Relaxed point defects in GaInSb2 (Pna21)

Each is one defect in a periodic cell, named by the atoms that it adds and removes. Nearby atoms may have rearranged, and its site needn't be the most stable one. Unless it was free, the lattice is the bulk crystal's, which may come from another functional.

One Sb vacancy (Ga12In12Sb23, charge +3), relaxed in r2SCAN+rVV10:
47
Lattice="-7.6902 0 7.3338 0 -8.8965 7.3338 7.6902 8.8965 7.3338" pbc="T T T"
Sb 0.439 1.031 2.628
Ga -0.656 -1.153 3.607
Sb -0.524 -1.083 6.249
Sb 3.218 5.459 6.304
Sb -0.708 3.347 6.438
Sb -0.693 -5.624 6.495
Sb -4.559 1.157 6.517
In -3.162 -1.152 7.341
In 0.665 -3.355 7.396
Ga 0.099 1.107 7.437
Ga 4.74 3.744 7.494
Sb -3.329 -5.509 9.949
Sb -3.264 3.482 9.946
Sb 0.546 1.043 9.996
Sb 4.419 3.443 10.047
Sb -6.996 -3.236 10.134
Sb 4.526 7.691 10.147
Sb 0.708 -3.237 10.183
Sb -3.072 -1.294 10.173
Sb 4.579 -1.237 10.201
Sb 0.72 5.675 10.216
In -4.519 1.045 10.406
Ga -4.491 -3.378 10.927
In -4.513 -7.82 11.029
In -0.713 -5.522 10.959
Ga 3.208 -3.344 11
Ga -0.576 -1.118 11.002
In 3.197 1.083 10.959
In -0.66 3.369 10.995
In 7.064 3.351 11.027
Ga 3.236 5.575 11.023
Sb -4.463 -3.505 13.566
Sb -0.504 -0.935 13.633
Sb 3.313 5.43 13.652
Sb -0.572 7.893 13.659
Sb 3.145 1.199 13.787
Sb -0.627 3.264 13.798
Ga -7.094 -7.756 14.649
Ga -3.232 -5.594 14.618
Ga 4.488 3.301 14.641
In 4.501 -1.102 14.674
Ga 0.676 1.166 14.74
In 0.706 5.621 14.663
In 0.646 -3.286 14.761
In -2.92 -1.564 14.785
Sb 0.557 1.031 17.355
Ga -0.591 -1.111 18.365

One Sb vacancy (Ga12In12Sb23, charge -3), loosely relaxed in r2SCAN+rVV10:
47
Lattice="-7.6902 0 7.3338 0 -8.8965 7.3338 7.6902 8.8965 7.3338" pbc="T T T"
Ga -0.418 -0.458 3.355
Sb -0.522 -1.003 6.184
Sb 3.302 5.473 6.244
Sb 3.124 1.224 6.446
Sb -0.667 3.159 6.395
Sb -0.612 -5.75 6.513
Sb -4.717 1.204 6.522
In 0.603 -3.336 7.327
In -3.117 -0.997 7.316
Ga 4.448 3.333 7.326
Ga 0.626 1.061 7.405
Ga 0.528 -7.829 8.099
Sb -3.368 3.392 9.897
Sb -3.008 -5.567 10.023
Sb 0.536 0.958 10.049
Sb 4.39 3.461 9.985
Sb 4.544 -1.184 10.129
Sb 0.579 -3.415 10.172
Sb -6.922 -3.084 10.16
Sb -3.323 -1.042 10.169
Sb 0.645 5.618 10.163
Sb 4.608 7.652 10.174
In -0.158 -6.245 10.869
Ga -4.374 -3.359 10.936
Ga 3.161 -3.32 10.897
In -5.126 1.301 10.888
In -4.482 -7.815 11.002
Ga -0.754 -1.186 11.002
In 3.187 1.111 11.023
In -0.756 3.293 10.994
In 7.06 3.457 11.02
Ga 3.183 5.582 11.017
Sb -4.41 -3.449 13.611
Sb -0.538 -1.05 13.655
Sb 3.326 5.494 13.684
Sb -0.51 7.981 13.697
Sb 3.178 1.229 13.845
Sb -0.707 3.263 13.827
Ga -3.223 -5.637 14.561
In 0.672 -3.425 14.645
In -3.195 -1.097 14.625
In 4.532 -1.126 14.69
Ga 0.641 1.13 14.652
Ga 4.556 3.355 14.681
In 0.669 5.604 14.674
Sb 0.554 1.062 17.305
Ga -0.626 -1.114 18.371

One Sb vacancy (Ga12In12Sb23, charge +1), loosely relaxed in r2SCAN+rVV10:
47
Lattice="-7.6902 0 7.3338 0 -8.8965 7.3338 7.6902 8.8965 7.3338" pbc="T T T"
In 2.348 1.187 3.537
Ga -0.451 -1.138 3.806
Sb 3.318 5.498 6.285
Sb -0.518 -0.981 6.448
Sb 3.098 1.222 6.362
Sb -0.724 -5.551 6.472
Sb -4.441 1.204 6.488
Sb -0.68 3.215 6.502
Ga 4.426 3.324 7.278
In 0.738 -3.311 7.409
In -3.181 -1.156 7.405
Ga 0.69 1.167 7.457
Sb 4.37 3.42 9.946
Sb -3.032 -5.531 10.032
Sb -3.464 3.346 10.02
Sb -6.846 -3.25 10.144
Sb 4.528 -1.179 10.107
Sb 0.551 0.999 10.073
Sb 0.709 5.644 10.138
Sb 0.604 -3.279 10.234
Sb -3.373 -1.031 10.217
Sb 4.718 7.707 10.199
In 7.003 3.376 10.948
In -4.455 -7.796 10.963
In -0.316 -5.885 11.002
Ga -4.321 -3.369 11.004
Ga 3.179 -3.296 10.957
Ga -0.807 -1.076 11.036
In -0.77 3.305 11.011
Ga 3.251 5.547 11.006
In 3.19 1.095 11.061
Sb -4.361 -3.43 13.648
Sb -0.58 7.845 13.599
Sb -0.564 -1.008 13.668
Sb 3.329 5.43 13.654
Sb -0.718 3.269 13.831
Sb 3.149 1.202 13.87
Ga -7.017 -7.716 14.108
In 0.691 -3.343 14.635
In -3.202 -1.055 14.623
Ga -3.198 -5.527 14.717
In 4.518 -1.098 14.722
Ga 0.618 1.148 14.653
Ga 4.471 3.302 14.724
In 0.701 5.565 14.652
Sb 0.584 1.042 17.307
Ga -0.646 -1.137 18.26

One Sb vacancy (Ga12In12Sb23, charge -1), loosely relaxed in r2SCAN+rVV10:
47
Lattice="-7.6902 0 7.3338 0 -8.8965 7.3338 7.6902 8.8965 7.3338" pbc="T T T"
In 2.196 0.987 3.495
Ga -0.242 -0.931 3.778
Sb 3.101 1.217 6.331
Sb 3.325 5.504 6.273
Sb -0.641 -5.698 6.449
Sb -0.545 -0.986 6.426
Sb -0.68 3.197 6.442
In 0.658 -3.371 7.311
In -3.242 -1.016 7.304
Ga 4.432 3.316 7.273
Ga 0.688 1.144 7.437
Ga 0.572 -7.666 7.981
Sb 4.393 3.415 9.946
Sb -3.076 -5.542 9.971
Sb -3.523 3.257 9.968
Sb -6.881 -3.237 10.135
Sb 4.566 -1.217 10.108
Sb -3.354 -1.063 10.141
Sb 0.559 0.998 10.062
Sb 0.726 5.649 10.134
Sb 0.632 -3.297 10.152
Sb 4.826 7.747 10.196
In -0.363 -5.904 10.883
Ga 3.187 -3.352 10.933
In -4.458 -7.815 10.992
Ga -4.344 -3.371 10.97
Ga -0.797 -1.111 10.985
In -0.813 3.3 10.979
In 7.031 3.355 10.977
Ga 3.3 5.579 11.003
In 3.207 1.069 11.051
Sb -4.377 -3.437 13.626
Sb -0.563 -1.01 13.626
Sb 3.299 5.477 13.653
Sb -4.696 -7.651 13.818
Sb -0.712 3.285 13.807
Sb 3.193 1.214 13.86
Ga -3.233 -5.617 14.634
In 0.681 -3.356 14.618
In -3.207 -1.064 14.611
Ga 0.651 1.15 14.612
Ga 4.549 3.364 14.639
In 0.639 5.643 14.628
In 4.613 -1.101 14.696
Sb 0.595 1.028 17.26
Ga -0.609 -1.125 18.357
Sb -0.46 -0.842 21.024

One Sb vacancy (Ga12In12Sb23, charge -2, atomic moments summing to 0.5 μB), relaxed in r2SCAN+rVV10:
47
Lattice="-7.6902 0 7.3338 0 -8.8965 7.3338 7.6902 8.8965 7.3338" pbc="T T T"
In 1.332 0.952 2.831
Ga -0.323 -1.051 3.794
Sb 3.125 1.228 6.13
Sb -4.435 1.269 6.346
Sb 3.379 5.485 6.314
Sb -0.532 -1.032 6.448
Sb -0.57 -5.722 6.549
Sb -0.651 3.245 6.572
Ga 4.42 3.224 7.313
In 0.735 -3.356 7.396
In -3.19 -1.039 7.422
Ga 0.768 1.121 7.377
Sb -3.028 -5.449 10.013
Sb 0.532 1.037 10.029
Sb -3.63 3.182 10.025
Sb 4.397 3.389 10
Sb 4.577 -1.197 10.136
Sb -6.938 -3.335 10.199
Sb 0.639 -3.159 10.224
Sb -3.524 -0.928 10.23
Sb 0.714 5.629 10.154
Sb 4.792 7.687 10.189
In -4.371 -7.785 10.877
In -0.882 3.317 10.948
Ga 3.225 -3.353 10.97
Ga -4.379 -3.331 10.986
Ga -0.877 -1.03 10.971
Ga 3.279 5.564 11.027
In -0.345 -5.702 11.075
In 3.161 1.066 11.086
In 7.04 3.26 11.057
Sb -0.557 -1.001 13.628
Sb -4.327 -3.393 13.658
Sb 3.348 5.479 13.686
Sb -0.422 7.94 13.667
Sb -0.714 3.262 13.796
Sb 3.214 1.219 13.901
In 0.731 -3.313 14.643
In -3.219 -0.967 14.632
Ga 0.648 1.144 14.622
Ga -3.187 -5.525 14.746
In 4.644 -1.106 14.699
Ga 4.595 3.358 14.694
In 0.684 5.547 14.689
Ga -6.816 -7.795 14.858
Sb 0.633 1.005 17.28
Ga -0.581 -1.129 18.337

One Sb vacancy (Ga12In12Sb23, charge -4, atomic moments summing to 0.5 μB), relaxed in r2SCAN+rVV10:
47
Lattice="-7.6902 0 7.3338 0 -8.8965 7.3338 7.6902 8.8965 7.3338" pbc="T T T"
Ga -0.279 -0.399 3.324
Sb -0.506 -0.986 6.161
Sb -0.67 3.184 6.337
Sb 3.313 5.475 6.266
Sb 3.121 1.232 6.411
Sb -0.617 -5.745 6.545
Sb -4.702 1.219 6.552
In 0.607 -3.313 7.337
In -3.097 -1.001 7.32
Ga 4.459 3.317 7.331
Ga 0.624 1.097 7.371
Ga 0.543 -7.815 8.169
Sb -3.412 3.311 9.94
Sb -3.106 -5.53 10.017
Sb 0.522 0.988 10.025
Sb 4.394 3.449 9.994
Sb 4.545 -1.204 10.132
Sb 0.616 -3.391 10.184
Sb -6.983 -3.077 10.195
Sb -3.249 -1.083 10.173
Sb 0.642 5.626 10.161
Sb 4.659 7.672 10.196
In -0.235 -6.233 10.736
In -5.221 1.099 10.821
Ga -4.418 -3.355 10.929
Ga 3.186 -3.361 10.909
In -4.477 -7.82 11.022
Ga -0.693 -1.193 10.98
In 3.169 1.097 11.005
In -0.781 3.306 10.987
Ga 3.195 5.602 10.999
In 7.062 3.437 11.051
Sb -4.409 -3.45 13.617
Sb -0.541 -1.043 13.649
Sb 3.313 5.507 13.672
Sb -0.499 7.999 13.715
Sb 3.174 1.227 13.833
Sb -0.692 3.268 13.828
Ga -3.194 -5.62 14.598
In 0.662 -3.422 14.642
In -3.212 -1.084 14.621
In 4.54 -1.115 14.709
Ga 0.64 1.125 14.663
Ga 4.533 3.369 14.68
In 0.665 5.613 14.705
Sb 0.557 1.048 17.322
Ga -0.63 -1.116 18.387

One Ga vacancy (Ga11In12Sb24, charge -3), relaxed in r2SCAN+rVV10:
47
Lattice="-7.6902 0 7.3338 0 -8.8965 7.3338 7.6902 8.8965 7.3338" pbc="T T T"
Sb 0.519 0.94 2.308
Ga -0.571 -1.044 3.679
Sb -0.565 -1.026 6.341
Sb 3.349 5.513 6.299
Sb 3.144 1.221 6.48
Sb -0.665 3.25 6.462
Sb -0.566 -5.917 6.594
In 0.572 -3.443 7.268
In -3.245 -0.949 7.271
Ga 0.626 1.116 7.341
Ga 4.482 3.344 7.328
Sb -3.326 3.386 9.934
Sb -3.285 -5.484 9.956
Sb 0.547 0.99 9.998
Sb 4.415 3.427 9.994
Sb 0.677 -3.311 10.132
Sb -3.171 -1.18 10.131
Sb 4.56 -1.221 10.141
Sb -7.013 -3.237 10.157
Sb 0.696 5.637 10.159
Sb 4.569 7.696 10.156
In -0.608 -5.733 10.949
Ga 3.213 -3.361 10.964
Ga -4.466 -3.348 10.976
Ga -0.647 -1.184 10.979
In -4.685 1.08 10.965
In 3.187 1.085 11.028
In -0.703 3.317 11.003
Ga 3.231 5.566 11.019
In -4.495 -7.796 11.116
In 7.039 3.344 11.134
Sb -4.414 -3.454 13.641
Sb -0.529 -1.023 13.639
Sb 3.264 5.505 13.676
Sb -0.676 3.249 13.837
Sb -4.844 -7.622 13.928
Sb 3.188 1.237 13.857
Ga -3.225 -5.66 14.57
In -3.181 -1.117 14.643
In 4.681 -1.072 14.642
Ga 4.588 3.403 14.6
In 0.58 5.672 14.638
In 0.712 -3.352 14.666
Ga 0.662 1.12 14.699
Sb 0.545 0.996 17.348
Ga -0.631 -1.168 18.451
Sb -0.37 -0.746 21.056

One Ga vacancy (Ga11In12Sb24, charge -2, atomic moments summing to 0.5 μB), loosely relaxed in r2SCAN+rVV10:
47
Lattice="-7.6902 0 7.3338 0 -8.8965 7.3338 7.6902 8.8965 7.3338" pbc="T T T"
Sb 0.525 0.928 2.315
Ga -0.582 -1.049 3.686
Sb -0.582 -1.05 6.343
Sb 3.342 5.506 6.303
Sb -0.594 -5.885 6.544
Sb 3.135 1.223 6.476
Sb -0.65 3.221 6.458
In 0.629 -3.444 7.303
In -3.251 -0.959 7.288
Ga 4.475 3.345 7.334
Ga 0.631 1.09 7.358
Sb -3.322 3.397 9.935
Sb -3.275 -5.486 9.981
Sb 0.548 0.993 10.007
Sb 4.406 3.426 9.996
Sb -3.164 -1.165 10.132
Sb 4.551 -1.212 10.143
Sb 0.684 -3.308 10.15
Sb -6.996 -3.247 10.174
Sb 0.69 5.638 10.172
Sb 4.563 7.697 10.173
In -0.595 -5.728 10.953
Ga 3.22 -3.358 10.97
Ga -4.447 -3.325 10.973
Ga -0.645 -1.177 10.982
In -4.672 1.096 10.969
In 3.18 1.086 11.021
In -0.708 3.313 10.999
Ga 3.221 5.568 11.014
In -4.512 -7.788 11.094
In 7.041 3.327 11.078
Sb -4.395 -3.431 13.632
Sb -0.542 -1.029 13.634
Sb 3.302 5.49 13.665
Sb 3.158 1.212 13.844
Sb -0.692 3.278 13.827
Sb -4.821 -7.593 13.905
Ga -3.206 -5.631 14.577
Ga 4.549 3.338 14.648
In 0.703 -3.35 14.673
In -3.18 -1.096 14.651
In 4.655 -1.078 14.662
Ga 0.637 1.133 14.67
In 0.635 5.649 14.67
Sb 0.55 0.991 17.306
Ga -0.64 -1.145 18.423
Sb -0.395 -0.766 21.043

One In vacancy (Ga12In11Sb24, charge -3), relaxed in r2SCAN+rVV10:
47
Lattice="-7.6902 0 7.3338 0 -8.8965 7.3338 7.6902 8.8965 7.3338" pbc="T T T"
Sb 0.905 0.934 2.734
Ga -0.583 -1.06 3.641
Sb 3.133 1.245 6.129
Sb -0.582 -0.986 6.332
Sb 3.309 5.457 6.283
Sb -0.686 -5.643 6.491
Sb -4.548 1.251 6.488
Sb -0.703 3.223 6.465
In 0.69 -3.302 7.325
Ga 0.75 1.141 7.302
Ga 4.402 3.239 7.31
In -3.172 -1.049 7.503
Sb -3.229 -5.463 9.988
Sb 0.521 0.996 9.967
Sb 4.368 3.411 9.98
Sb 4.542 -1.213 10.123
Sb -3.504 3.151 10.061
Sb 0.674 5.606 10.145
Sb -6.958 -3.254 10.184
Sb 0.71 -3.257 10.16
Sb 4.552 7.693 10.155
Sb -3.334 -0.905 10.325
In -0.541 -5.699 10.937
Ga 3.285 -3.425 10.93
Ga -0.748 -1.174 10.926
In -0.821 3.3 10.943
In -4.499 -7.778 11.009
Ga -4.361 -3.256 10.961
In 3.135 1.069 11.005
In 7.018 3.333 10.998
Ga 3.207 5.556 11.005
Sb -4.356 -3.404 13.64
Sb -0.569 -1.02 13.614
Sb -0.54 7.899 13.647
Sb 3.313 5.517 13.67
Sb 3.14 1.223 13.833
Sb -0.729 3.264 13.804
In 0.66 -3.347 14.628
In -3.244 -0.968 14.616
Ga 0.601 1.128 14.634
In 4.511 -1.113 14.664
Ga 4.481 3.356 14.666
In 0.664 5.555 14.687
Ga -7.063 -7.763 14.77
Ga -3.203 -5.517 14.768
Sb 0.557 1.014 17.297
Ga -0.626 -1.143 18.314

One In vacancy (Ga12In11Sb24, charge -2, atomic moments summing to 0.5 μB), loosely relaxed in r2SCAN+rVV10:
47
Lattice="-7.6902 0 7.3338 0 -8.8965 7.3338 7.6902 8.8965 7.3338" pbc="T T T"
Sb 0.918 0.917 2.741
Ga -0.585 -1.069 3.657
Sb 3.148 1.238 6.083
Sb -0.573 -0.994 6.343
Sb 3.31 5.452 6.291
Sb -0.684 -5.66 6.505
Sb -4.563 1.269 6.468
Sb -0.699 3.22 6.468
In 0.681 -3.321 7.333
Ga 0.77 1.124 7.29
Ga 4.421 3.222 7.301
In -3.198 -1.032 7.444
Sb -3.213 -5.441 9.985
Sb 0.537 1.02 9.951
Sb 4.375 3.414 9.97
Sb 4.545 -1.21 10.131
Sb -3.518 3.143 10.063
Sb 0.681 5.612 10.137
Sb -6.977 -3.273 10.187
Sb 0.687 -3.247 10.165
Sb 4.56 7.706 10.152
Sb -3.338 -0.955 10.273
In -0.829 3.323 10.935
In -4.501 -7.766 10.992
In -0.537 -5.692 10.958
Ga 3.262 -3.401 10.952
Ga -4.412 -3.27 11.001
Ga -0.741 -1.104 10.957
In 3.147 1.082 11.019
In 7.014 3.309 11.008
Ga 3.212 5.56 10.995
Sb -0.568 -1.013 13.625
Sb -0.542 7.882 13.646
Sb -4.355 -3.397 13.665
Sb 3.308 5.513 13.662
Sb 3.142 1.227 13.84
Sb -0.721 3.266 13.79
In 0.667 -3.351 14.629
In -3.239 -0.96 14.633
Ga 0.608 1.138 14.634
In 4.514 -1.111 14.662
Ga 4.481 3.366 14.665
In 0.664 5.548 14.689
Ga -7.068 -7.79 14.776
Ga -3.198 -5.53 14.778
Sb 0.558 1.009 17.291
Ga -0.621 -1.145 18.317

One interstitial Sb atom (Ga12In12Sb25, charge +1), relaxed in r2SCAN+rVV10:
49
Lattice="-7.6902 0 7.3338 0 -8.8965 7.3338 7.6902 8.8965 7.3338" pbc="T T T"
Sb 0.492 0.968 2.653
Ga -0.669 -1.234 3.541
Sb -0.593 -1.115 6.166
Sb 3.319 5.54 6.313
Sb 3.279 1.261 6.413
Sb -0.732 -5.647 6.502
Sb -4.577 1.288 6.508
Sb -0.711 3.304 6.605
Ga 0.724 1.037 6.944
In -3.195 -1.035 7.275
Ga 4.506 3.416 7.302
In 0.63 -3.35 7.399
Sb -1.05 1.341 9.139
Sb 1.367 -0.063 9.452
Sb 4.411 3.533 9.942
Sb -3.376 -5.419 10.005
Sb -3.48 3.671 10.042
Sb -6.999 -3.315 10.095
Sb -3.243 -1.135 10.113
Sb 4.498 7.765 10.138
Sb 4.582 -1.122 10.228
Sb 0.718 5.675 10.158
Sb 0.52 -3.333 10.256
In -4.563 1.222 10.929
In -4.58 -7.743 11.016
Ga -4.522 -3.288 11.044
Ga 3.053 -3.129 11.04
Ga -0.73 -1.157 10.998
In 7.005 3.313 11.019
In -0.783 3.466 10.984
Ga 3.231 5.619 10.988
In -0.796 -5.705 11.091
In 3.225 1.27 11.076
Sb -0.558 -0.984 13.626
Sb 3.307 5.503 13.622
Sb -4.43 -3.352 13.683
Sb -0.535 7.893 13.667
Sb -0.676 3.245 13.784
Sb 3.128 1.267 13.869
In 0.684 5.551 14.62
Ga -7.088 -7.742 14.684
Ga -3.308 -5.478 14.741
In 0.728 -3.266 14.685
In -3.159 -1.08 14.741
In 4.53 -1.037 14.667
Ga 0.622 1.137 14.673
Ga 4.453 3.39 14.688
Sb 0.506 1.007 17.306
Ga -0.605 -1.141 18.367

One interstitial Sb atom (Ga12In12Sb25, charge +3), relaxed in r2SCAN+rVV10:
49
Lattice="-7.6902 0 7.3338 0 -8.8965 7.3338 7.6902 8.8965 7.3338" pbc="T T T"
Sb 0.539 0.976 2.635
Ga -0.658 -1.153 3.614
Sb -0.548 -1.032 6.241
Sb 3.265 5.511 6.325
Sb -0.712 -5.668 6.464
Sb -4.499 1.249 6.479
Sb 3.157 1.21 6.512
Sb -0.692 3.217 6.464
In 0.669 -3.347 7.247
Ga 0.635 1.095 7.226
In -3.133 -1.052 7.315
Ga 4.445 3.333 7.328
Sb 0.662 0.713 9.842
Sb -3.319 -5.419 9.969
Sb -3.3 3.443 9.991
Sb 4.346 3.45 9.956
Sb -7.019 -3.257 10.146
Sb 0.529 -3.337 10.061
Sb -3.189 -1.182 10.121
Sb 4.558 -1.196 10.131
Sb 0.712 5.603 10.189
Sb 4.502 7.732 10.16
Ga 2.98 -3.319 10.939
In -0.497 2.961 10.894
In -4.506 -7.729 10.992
In -0.725 -5.661 10.989
Ga -4.5 -3.307 10.976
Ga -0.715 -1.232 10.98
In -4.545 1.073 11.044
In 3.208 1.12 11.029
In 6.952 3.378 11.002
Ga 3.264 5.576 11.041
Sb -1.875 5.513 11.953
Sb -4.393 -3.413 13.612
Sb -0.554 -1.005 13.603
Sb -0.542 7.903 13.631
Sb 3.346 5.51 13.656
Sb 3.176 1.278 13.807
Sb -0.704 3.266 13.792
Ga -3.194 -5.507 14.626
In -3.163 -1.122 14.625
Ga 0.685 1.084 14.59
Ga -6.994 -7.695 14.677
In 0.535 -3.337 14.683
In 4.501 -1.023 14.701
Ga 4.495 3.384 14.677
In 0.746 5.576 14.682
Sb 0.581 1.176 17.207
Ga -0.497 -0.943 18.251

One interstitial Sb atom (Ga12In12Sb25, charge -1), relaxed in r2SCAN+rVV10:
49
Lattice="-7.6902 0 7.3338 0 -8.8965 7.3338 7.6902 8.8965 7.3338" pbc="T T T"
Sb 0.485 1.052 2.67
Ga -0.674 -1.154 3.607
Sb 3.441 1.259 6.141
Sb -0.471 -0.913 6.206
Sb 3.273 5.509 6.311
Sb -0.754 -5.599 6.546
Sb -0.688 3.29 6.518
Sb -4.544 1.23 6.594
Ga 0.943 1.281 6.964
Ga 4.504 3.382 7.277
In 0.602 -3.246 7.405
In -3.012 -1 7.446
Sb 1.464 0.054 9.193
Sb -1.089 1.016 9.705
Sb 4.314 3.43 9.933
Sb -3.39 -5.531 10.04
Sb -3.445 3.677 10.011
Sb -7.187 -3.354 10.142
Sb 0.452 -3.071 10.244
Sb -3.47 -1.48 10.209
Sb 0.715 5.589 10.214
Sb 4.495 7.681 10.158
Sb 4.582 -1.165 10.268
In -4.447 1.122 10.692
In -0.73 -5.506 11.043
Ga 3 -3.154 11.019
Ga 3.23 5.538 11.037
In -4.54 -7.846 11.104
Ga -4.765 -3.55 11.069
In 3.124 1.179 11.08
In 6.867 3.253 11.057
In -0.786 3.383 11.101
Ga -1.057 -1.109 11.254
Sb -4.456 -3.427 13.698
Sb 3.404 5.55 13.675
Sb -0.542 7.913 13.683
Sb -0.628 -1.008 13.831
Sb 3.081 1.232 13.88
Sb -0.639 3.336 13.899
Ga -7.098 -7.713 14.709
Ga -3.224 -5.517 14.737
In 0.679 -3.319 14.732
In 4.505 -1.076 14.675
Ga 0.576 1.154 14.746
Ga 4.407 3.352 14.721
In 0.768 5.63 14.68
In -3.298 -1.069 14.773
Sb 0.529 0.999 17.392
Ga -0.592 -1.191 18.371

One interstitial Sb atom (Ga12In12Sb25, charge -3), loosely relaxed in r2SCAN+rVV10:
49
Lattice="-7.6902 0 7.3338 0 -8.8965 7.3338 7.6902 8.8965 7.3338" pbc="T T T"
Sb 0.525 1.048 2.667
Ga -0.645 -1.142 3.601
Sb -0.468 -0.983 6.214
Sb 3.419 1.154 6.18
Sb 3.284 5.472 6.27
Sb -0.746 -5.624 6.552
Sb -4.52 1.183 6.587
Sb -0.643 3.225 6.56
Ga 0.952 1.144 7.118
Ga 4.462 3.333 7.278
In 0.646 -3.299 7.405
In -3.053 -1.12 7.383
Sb 1.597 0.045 9.424
Sb -1.119 1.002 9.56
Sb 4.259 3.368 9.919
Sb -3.326 3.652 10.049
Sb -3.372 -5.524 10.067
Sb -7.187 -3.36 10.152
Sb 0.52 -3.113 10.235
Sb -3.462 -1.494 10.165
Sb 0.683 5.723 10.163
Sb 4.525 7.706 10.151
Sb 4.434 -0.963 10.312
In -4.394 1.12 10.717
Ga 3.238 5.55 10.946
Ga 3.11 -3.146 10.956
In -4.547 -7.84 11.096
In -0.692 -5.527 11.079
Ga -4.763 -3.542 11.092
Ga -1 -1.107 11.127
In -0.496 3.325 11.098
In 6.811 3.275 11.059
In 2.111 2.112 11.278
Sb 3.367 5.439 13.617
Sb -4.403 -3.445 13.72
Sb -0.556 -0.962 13.727
Sb -0.507 7.875 13.666
Sb 3.145 1.165 13.795
Sb -0.691 3.298 13.9
Ga -7.081 -7.744 14.697
In 0.676 -3.302 14.677
In 4.533 -1.135 14.67
Ga 4.4 3.267 14.742
In 0.754 5.565 14.676
Ga -3.206 -5.56 14.77
In -3.153 -1.125 14.831
Ga 0.672 1.178 14.763
Sb 0.515 1.041 17.407
Ga -0.695 -1.115 18.343

One interstitial Sb atom (Ga12In12Sb25, charge +2, atomic moments summing to 0.5 μB), relaxed in r2SCAN+rVV10:
49
Lattice="-7.6902 0 7.3338 0 -8.8965 7.3338 7.6902 8.8965 7.3338" pbc="T T T"
Sb 0.526 0.995 2.656
Ga -0.664 -1.146 3.621
Sb -0.569 -0.999 6.251
Sb 3.276 5.5 6.331
Sb -4.543 1.229 6.447
Sb -0.695 -5.601 6.48
Sb 3.165 1.2 6.504
Sb -0.701 3.239 6.474
Ga 0.639 1.114 7.234
In 0.672 -3.289 7.273
In -3.165 -1.052 7.318
Ga 4.462 3.324 7.331
Sb 0.647 0.763 9.853
Sb -3.344 3.34 9.918
Sb -3.314 -5.456 9.967
Sb 4.358 3.43 9.965
Sb -7.021 -3.251 10.141
Sb 0.594 -3.33 10.092
Sb -3.179 -1.215 10.124
Sb 4.562 -1.226 10.136
Sb 4.506 7.7 10.15
Sb 0.693 5.589 10.196
Ga 3.081 -3.41 10.925
In -0.64 2.982 10.851
In -4.52 -7.771 10.97
In -0.713 -5.634 11.002
Ga -4.497 -3.337 10.96
Ga -0.684 -1.228 10.96
In -4.555 1.039 11.025
In 3.206 1.094 11.015
In 6.967 3.377 11.013
Ga 3.244 5.557 11.032
Sb -1.815 5.582 12.041
Sb -4.398 -3.43 13.6
Sb -0.552 -0.984 13.591
Sb 3.322 5.502 13.653
Sb 3.188 1.266 13.8
Sb -0.698 3.268 13.777
Ga -3.226 -5.559 14.597
In -3.163 -1.136 14.625
Ga 0.692 1.104 14.584
Ga -7 -7.631 14.717
In 0.55 -3.314 14.678
In 4.539 -1.03 14.688
Ga 4.496 3.386 14.669
In 0.713 5.621 14.667
Sb 0.565 1.159 17.204
Ga -0.504 -0.953 18.295
Sb -0.489 -0.881 21.004

One interstitial Sb atom (Ga12In12Sb25, charge -2, atomic moments summing to 0.5 μB), loosely relaxed in r2SCAN+rVV10:
49
Lattice="-7.6902 0 7.3338 0 -8.8965 7.3338 7.6902 8.8965 7.3338" pbc="T T T"
Sb 0.558 1.03 2.673
Ga -0.64 -1.157 3.603
Sb -0.483 -0.966 6.215
Sb 3.409 1.185 6.181
Sb 3.284 5.483 6.282
Sb -0.673 3.254 6.524
Sb -0.753 -5.617 6.563
Sb -4.529 1.212 6.6
Ga 0.912 1.206 7.044
Ga 4.468 3.343 7.267
In 0.64 -3.281 7.409
In -3.058 -1.082 7.406
Sb 1.569 -0.007 9.279
Sb -1.106 0.955 9.605
Sb 4.282 3.432 9.917
Sb -3.375 -5.499 10.047
Sb -3.296 3.682 10.05
Sb 4.529 7.749 10.14
Sb -7.2 -3.39 10.155
Sb 0.524 -3.127 10.246
Sb -3.474 -1.478 10.191
Sb 0.706 5.648 10.18
Sb 4.45 -0.947 10.335
In -4.359 1.152 10.725
In -0.697 -5.55 11.044
Ga 3.113 -3.13 10.975
Ga 3.254 5.6 10.958
In -4.541 -7.807 11.106
Ga -4.77 -3.533 11.095
In 6.826 3.22 11.073
In -0.518 3.265 11.101
Ga -1.018 -1.158 11.185
In 2.258 1.919 11.167
Sb 3.368 5.49 13.621
Sb -4.412 -3.43 13.724
Sb -0.521 7.881 13.669
Sb -0.575 -0.985 13.774
Sb 3.106 1.202 13.813
Sb -0.673 3.29 13.906
Ga -7.089 -7.74 14.704
In 0.684 -3.322 14.695
In 4.52 -1.106 14.651
Ga 4.39 3.312 14.722
In 0.746 5.578 14.679
Ga -3.209 -5.539 14.769
In -3.191 -1.101 14.841
Ga 0.644 1.164 14.782
Sb 0.523 0.982 17.416
Ga -0.691 -1.187 18.348
